Relaxed point defects in Cs2CaP2S6 (P21/c)

Each is one defect in a periodic cell, named by the atoms that it adds and removes. Nearby atoms may have rearranged, and its site needn't be the most stable one. Unless it was free, the lattice is the bulk crystal's, which may come from another functional.

Cl in place of one S atom (Ca6ClCs12P12S35, charge +1), loosely relaxed in r2SCAN+rVV10:
66
Lattice="-7.0496 0 -7.8301 0 -12.5675 0 -12.4349 0 7.6412" pbc="T T T"
S -8.17 -7.154 -5.902
S -5.368 -5.259 -5.851
S -8.887 -0.863 -5.893
P -7.066 -5.78 -4.899
S -8.185 -4.189 -4.314
Cs -11.728 -2.196 -4.258
Cs -5.194 -2.156 -4.088
Ca -10.017 -6.305 -3.972
Cs -8.213 -10.399 -3.895
S -11.859 -8.406 -3.572
S -5.336 -8.385 -3.564
P -12.976 -6.796 -3.035
P -6.463 -6.798 -2.988
S -14.683 -7.295 -2.087
S -11.874 -5.398 -2.062
S -14.803 -1.005 -2.067
Cl -11.107 -11.701 -2.043
S -4.67 -11.698 -1.967
S -8.167 -7.339 -2.044
S -5.369 -5.419 -1.985
S -8.336 -1.021 -2.041
S -1.865 -1.027 -1.929
P -16.522 -0.494 -1.119
P -9.941 -0.648 -0.97
P -3.56 -0.508 -0.972
S -11.189 -2.132 -0.587
S -17.628 -2.092 -0.544
S -4.685 -2.098 -0.392
Cs -14.779 -4.186 -0.296
Cs -8.187 -4.227 -0.24
Cs -1.725 -4.166 -0.166
Ca -13.042 -0.012 -0.101
Ca -6.465 -12.539 -0.021
Cs -17.76 -8.401 -0.026
Cs -4.741 -8.409 0.095
Cs -11.263 -8.311 0.098
S -14.813 -10.459 0.234
S -8.38 -10.476 0.226
S -1.844 -10.469 0.348
P -15.938 -12.053 0.803
P -2.95 -12.06 0.941
P -9.456 -12.039 0.883
S -17.642 -11.545 1.746
S -11.185 -11.549 1.76
S -14.107 -7.123 1.798
S -14.835 -0.869 1.803
S -4.647 -11.543 1.918
S -7.623 -7.196 1.877
S -4.806 -5.318 1.9
S -11.303 -5.209 1.865
S -8.378 -0.866 1.856
P -13.011 -5.746 2.803
P -6.511 -5.813 2.859
S -14.13 -4.156 3.38
S -7.614 -4.197 3.404
Ca -15.954 -6.271 3.727
Cs -11.216 -2.137 3.691
Ca -9.468 -6.273 3.793
Cs -14.285 -10.413 3.924
Cs -7.801 -10.38 3.965
S -11.31 -8.373 4.122
P -12.417 -6.775 4.713
S -10.579 -11.692 5.711
S -14.116 -7.294 5.664
S -11.306 -5.41 5.72
Ca -12.436 -0.002 7.632

Cl in place of one S atom (Ca6ClCs12P12S35, charge -1), loosely relaxed in r2SCAN+rVV10:
66
Lattice="-7.0496 0 -7.8301 0 -12.5675 0 -12.4349 0 7.6412" pbc="T T T"
S -8.202 -7.093 -5.955
S -5.307 -11.707 -5.883
S -8.94 -0.84 -5.937
P -6.905 -5.702 -5.087
Cs -5.647 -2.334 -4.163
Cs -11.892 -1.983 -4.14
Ca -9.909 -6.032 -3.971
Cs -8.457 -10.245 -3.941
S -11.727 -8.293 -3.695
Cl -9.057 -3.576 -3.569
S -5.327 -8.446 -3.545
P -12.916 -6.785 -3.059
P -6.403 -6.754 -3.145
S -4.671 -11.743 -2.069
S -14.601 -7.411 -2.124
S -8.1 -7.189 -2.118
S -5.26 -5.377 -2.136
S -11.885 -5.409 -2.017
S -14.806 -1.105 -1.99
S -1.892 -1.115 -1.962
S -8.307 -0.659 -1.988
S -11.219 -11.541 -1.929
P -16.541 -0.592 -1.097
P -3.593 -0.536 -1.038
P -10.033 -0.344 -1.014
S -17.682 -2.191 -0.586
S -11.073 -2.011 -0.516
S -4.74 -2.075 -0.394
Cs -14.796 -4.281 -0.282
Cs -8.102 -4.055 -0.262
Cs -1.824 -4.24 -0.224
Ca -6.49 -12.424 -0.041
Cs -17.954 -8.6 -0.016
Cs -11.174 -8.377 -0.01
Ca -13.009 -0.046 -0.021
Cs -4.679 -8.262 0.079
S -1.814 -10.493 0.195
S -14.906 -10.555 0.308
S -8.341 -10.368 0.514
P -16.006 -12.174 0.848
P -2.951 -12.045 0.842
P -9.456 -12 0.957
S -17.502 -5.611 1.597
S -4.609 -11.42 1.818
S -13.965 -7.244 1.767
S -14.91 -0.981 1.849
S -11.181 -11.562 1.91
S -7.568 -7.132 1.852
S -11.179 -5.323 1.87
S -4.835 -5.146 1.922
S -8.327 -0.854 1.867
P -12.9 -5.855 2.78
P -6.502 -5.745 2.877
S -14.028 -4.271 3.346
S -7.664 -4.199 3.497
Ca -15.872 -6.407 3.649
Cs -11.108 -2.217 3.604
Ca -9.403 -6.38 3.823
Cs -14.229 -10.507 3.899
Cs -7.573 -10.513 4.068
S -11.242 -8.476 4.144
P -12.351 -6.872 4.705
S -14.066 -7.395 5.628
S -10.555 -11.774 5.705
S -11.271 -5.503 5.731
Ca -12.467 -0.086 7.575

Cl in place of one S atom (Ca6ClCs12P12S35, atomic moments summing to 0.6 μB), loosely relaxed in r2SCAN+rVV10:
66
Lattice="-7.0496 0 -7.8301 0 -12.5675 0 -12.4349 0 7.6412" pbc="T T T"
Ca -7.023 -0.006 -7.719
S -8.195 -7.102 -5.93
S -5.301 -5.334 -5.854
S -8.924 -0.836 -5.829
P -7.044 -5.765 -4.935
S -8.088 -4.109 -4.403
Cs -11.892 -1.982 -4.164
Ca -10.035 -6.095 -4.062
Cs -5.072 -2.197 -4.057
Ca -3.544 -6.389 -3.879
S -11.83 -8.217 -3.782
Cs -8.622 -10.392 -3.693
S -5.476 -8.434 -3.529
P -12.967 -6.681 -3.128
P -6.532 -6.787 -2.999
Cl -11.816 -11.271 -2.247
S -14.634 -7.26 -2.144
S -8.282 -7.214 -2.091
S -11.89 -5.293 -2.12
S -14.881 -1.095 -2.069
S -4.58 -11.675 -1.981
S -5.393 -5.44 -1.995
S -8.166 -1.149 -1.994
S -1.774 -0.999 -1.879
P -16.549 -0.549 -1.08
P -9.862 -0.704 -1.02
P -3.492 -0.477 -0.961
S -11.129 -2.195 -0.554
S -17.666 -2.134 -0.478
S -4.612 -2.067 -0.381
Cs -14.745 -4.197 -0.249
Cs -8.201 -4.175 -0.239
Cs -1.695 -4.146 -0.207
Ca -12.955 -0.005 -0.243
Ca -6.435 -12.515 -0.071
Cs -11.379 -8.416 -0.073
Cs -17.801 -8.482 0.016
Cs -4.717 -8.344 0.136
S -14.816 -10.502 0.229
S -8.367 -10.478 0.172
S -1.786 -10.441 0.407
P -15.898 -12.107 0.823
P -9.408 -12.083 0.837
P -2.928 -12.022 0.957
S -11.145 -11.603 1.722
S -17.573 -11.608 1.83
S -14.128 -7.214 1.831
S -7.622 -7.094 1.82
S -14.738 -0.912 1.761
S -4.645 -11.47 1.865
S -11.345 -5.291 1.852
S -4.882 -5.092 1.853
S -8.272 -0.805 1.906
P -13.03 -5.828 2.824
P -6.562 -5.676 2.81
S -14.151 -4.249 3.426
S -7.723 -4.123 3.402
Cs -11.18 -2.155 3.651
Ca -9.474 -6.299 3.772
Cs -14.174 -10.496 3.885
Cs -7.735 -10.396 4
S -11.282 -8.423 4.152
P -12.409 -6.84 4.732
S -14.106 -7.371 5.688
S -11.306 -5.461 5.726
S -10.601 -11.726 5.769

Cl in place of one S atom (Ca6ClCs12P12S35, charge +1), relaxed in HSE06:
66
Lattice="-7.0496 0 -7.8301 0 -12.5675 0 -12.4349 0 7.6412" pbc="T T T"
S -8.165 -7.149 -5.892
S -8.896 -0.858 -5.898
S -5.37 -5.271 -5.837
P -7.065 -5.785 -4.891
S -8.177 -4.199 -4.317
Cs -11.733 -2.233 -4.291
Cs -5.185 -2.167 -4.105
Ca -10.016 -6.307 -3.97
Cs -8.199 -10.369 -3.903
S -11.871 -8.398 -3.564
S -5.351 -8.377 -3.56
P -12.979 -6.791 -3.038
P -6.47 -6.795 -2.994
S -14.684 -7.282 -2.099
S -8.169 -7.33 -2.056
S -11.879 -5.406 -2.066
S -14.802 -0.99 -2.057
Cl -11.086 -11.717 -2.024
S -4.661 -11.703 -1.957
S -5.378 -5.43 -1.99
S -8.337 -1.016 -2.034
S -1.864 -1.015 -1.916
P -16.517 -0.488 -1.116
P -9.936 -0.638 -0.967
P -3.554 -0.502 -0.964
S -17.616 -2.084 -0.562
S -11.181 -2.118 -0.605
S -4.672 -2.089 -0.397
Cs -14.773 -4.19 -0.305
Cs -8.17 -4.257 -0.248
Cs -1.718 -4.167 -0.174
Ca -13.051 -0.015 -0.095
Ca -6.463 -12.539 -0.02
Cs -17.768 -8.396 -0.017
Cs -4.747 -8.405 0.101
Cs -11.276 -8.284 0.12
S -14.822 -10.469 0.241
S -8.391 -10.484 0.233
S -1.855 -10.476 0.365
P -15.945 -12.056 0.795
P -2.955 -12.065 0.938
P -9.463 -12.043 0.876
S -17.645 -11.555 1.733
S -11.188 -11.557 1.747
S -14.098 -7.112 1.802
S -14.847 -0.861 1.794
S -8.388 -0.865 1.839
S -4.648 -11.555 1.908
S -7.615 -7.19 1.886
S -4.804 -5.333 1.915
S -11.3 -5.218 1.88
P -13.006 -5.749 2.81
P -6.505 -5.819 2.866
S -14.12 -4.164 3.373
S -7.601 -4.207 3.398
Ca -15.955 -6.271 3.726
Cs -11.222 -2.152 3.694
Ca -9.467 -6.269 3.795
Cs -14.289 -10.402 3.937
Cs -7.805 -10.358 3.982
S -11.317 -8.362 4.126
P -12.419 -6.77 4.705
S -14.117 -7.282 5.648
S -10.57 -11.696 5.717
S -11.315 -5.416 5.713
Ca -12.435 -0.003 7.632

Cl in place of one S atom (Ca6ClCs12P12S35, atomic moments summing to 0.6 μB), loosely relaxed in HSE06:
66
Lattice="-7.0496 0 -7.8301 0 -12.5675 0 -12.4349 0 7.6412" pbc="T T T"
Ca -7.022 -0.009 -7.72
S -8.187 -7.089 -5.929
S -5.303 -5.347 -5.847
S -8.936 -0.823 -5.836
P -7.04 -5.768 -4.928
S -8.083 -4.117 -4.416
Cs -11.886 -1.985 -4.175
Ca -10.037 -6.098 -4.059
Cs -5.072 -2.197 -4.071
Ca -3.542 -6.389 -3.878
S -11.842 -8.21 -3.768
Cs -8.627 -10.385 -3.687
S -5.48 -8.421 -3.512
P -12.972 -6.676 -3.132
P -6.54 -6.782 -3.005
Cl -11.84 -11.275 -2.255
S -14.633 -7.251 -2.152
S -8.281 -7.204 -2.095
S -11.897 -5.304 -2.117
S -14.872 -1.094 -2.071
S -4.574 -11.688 -1.979
S -5.396 -5.455 -1.998
S -8.187 -1.132 -1.972
S -1.773 -0.993 -1.875
P -16.529 -0.549 -1.078
P -9.875 -0.671 -1.015
P -3.483 -0.473 -0.957
S -11.107 -2.175 -0.555
S -17.651 -2.123 -0.495
S -4.598 -2.059 -0.396
Ca -12.967 -12.558 -0.256
Cs -14.748 -4.191 -0.261
Cs -8.175 -4.203 -0.237
Cs -1.692 -4.146 -0.216
Ca -6.425 -12.521 -0.063
Cs -11.384 -8.416 -0.068
Cs -17.802 -8.486 0.026
Cs -4.721 -8.344 0.148
S -14.835 -10.503 0.242
S -8.377 -10.504 0.171
S -1.801 -10.45 0.414
P -15.906 -12.108 0.814
P -9.405 -12.1 0.842
P -2.94 -12.024 0.95
S -11.142 -11.628 1.713
S -17.574 -11.617 1.822
S -14.118 -7.202 1.835
S -7.616 -7.071 1.821
S -14.748 -0.902 1.752
S -4.646 -11.472 1.859
S -11.342 -5.297 1.861
S -4.879 -5.094 1.862
S -8.266 -0.801 1.914
P -13.019 -5.832 2.829
P -6.55 -5.675 2.818
S -14.139 -4.258 3.411
S -7.713 -4.129 3.389
Cs -11.176 -2.159 3.643
Ca -9.476 -6.299 3.771
Cs -14.179 -10.492 3.894
Cs -7.721 -10.397 4.026
S -11.297 -8.417 4.158
P -12.42 -6.84 4.725
S -14.11 -7.367 5.68
S -11.321 -5.473 5.719
S -10.589 -11.742 5.778

Cl in place of one S atom (Ca6ClCs12P12S35, charge -1), relaxed in HSE06:
66
Lattice="-7.0496 0 -7.8301 0 -12.5675 0 -12.4349 0 7.6412" pbc="T T T"
Ca -7.007 -0.012 -7.675
S -8.17 -7.071 -5.964
S -5.28 -5.333 -5.836
S -8.913 -0.853 -5.813
P -7.028 -5.764 -4.942
S -8.067 -4.117 -4.42
Ca -10.027 -6.08 -4.1
Cs -11.881 -1.933 -4.05
Cs -5.159 -2.151 -4.01
S -11.824 -8.175 -3.868
Ca -3.543 -6.386 -3.863
Cs -8.826 -10.543 -3.52
S -5.479 -8.432 -3.547
P -12.945 -6.67 -3.161
P -6.542 -6.8 -3.026
Cl -12.248 -11.053 -2.311
S -14.597 -7.255 -2.167
S -8.293 -7.228 -2.142
S -11.864 -5.316 -2.131
S -14.913 -1.093 -2.069
S -5.417 -5.477 -1.993
S -4.524 -11.677 -1.949
S -8.057 -1.264 -1.871
S -1.709 -0.959 -1.862
P -9.883 -0.574 -1.198
P -16.55 -0.555 -1.06
P -3.431 -0.469 -0.947
S -17.662 -2.138 -0.474
S -11.086 -2.129 -0.52
S -4.511 -2.076 -0.403
Ca -12.914 -12.563 -0.289
Cs -14.646 -4.139 -0.26
Cs -8.307 -4.179 -0.228
Cs -1.642 -4.114 -0.216
Cs -11.382 -8.467 -0.11
Ca -6.416 -0.026 -0.061
Cs -17.79 -8.509 0.064
Cs -4.785 -8.399 0.149
S -8.301 -10.513 0.154
S -14.841 -10.518 0.28
S -1.77 -10.449 0.475
P -9.377 -12.149 0.731
P -15.898 -12.129 0.835
P -2.904 -12.039 0.976
S -11.094 -11.588 1.65
S -14.737 -0.932 1.749
S -7.621 -7.035 1.824
S -17.567 -11.643 1.852
S -4.618 -11.511 1.874
S -14.116 -7.222 1.855
S -11.335 -5.334 1.876
S -4.894 -5.035 1.864
S -8.263 -0.808 1.898
P -13.014 -5.852 2.844
P -6.556 -5.637 2.822
S -14.125 -4.271 3.423
S -7.717 -4.108 3.437
Cs -11.145 -2.1 3.523
Ca -9.461 -6.29 3.796
Cs -14.139 -10.521 3.873
Cs -7.947 -10.375 3.879
S -11.28 -8.423 4.185
P -12.41 -6.848 4.744
S -14.105 -7.373 5.687
S -11.314 -5.477 5.734
S -10.617 -11.736 5.814
